Relaxed crystal structures

YMgAu (P-62m), relaxed in r2SCAN:
{"group": "P-62m", "cell": {"a": 7.548, "c": 4.114}, "sites": [["Y", "3f", 0.4122, 0, 0], ["Mg", "3g", 0.7553, 0, 0.5], ["Au", "1a", 0, 0, 0], ["Au", "2d", "1/3", "2/3", 0.5]]}

YPtCu (Cmcm), relaxed in r2SCAN:
{"group": "Cmcm", "cell": {"a": 4.189, "b": 9.782, "c": 5.448}, "sites": [["Y", "4c", 0, 0.2963, 0.25], ["Pt", "4c", 0, 0.595, 0.25], ["Cu", "4a", 0, 0, 0]]}

YPtCu (Pnma), relaxed in r2SCAN:
{"group": "Pnma", "cell": {"a": 6.889, "b": 4.146, "c": 7.822}, "sites": [["Y", "4c", 0.0238, 0.25, 0.6952], ["Pt", "4c", 0.2649, 0.25, 0.3927], ["Cu", "4c", 0.1498, 0.25, 0.0739]]}

YZrGa (I4/mmm), relaxed in r2SCAN:
{"group": "I4/mmm", "cell": {"a": 4.229, "c": 15.928}, "sites": [["Y", "4e", 0, 0, 0.1773], ["Zr", "4c", 0, 0.5, 0], ["Ga", "4e", 0, 0, 0.3719]]}
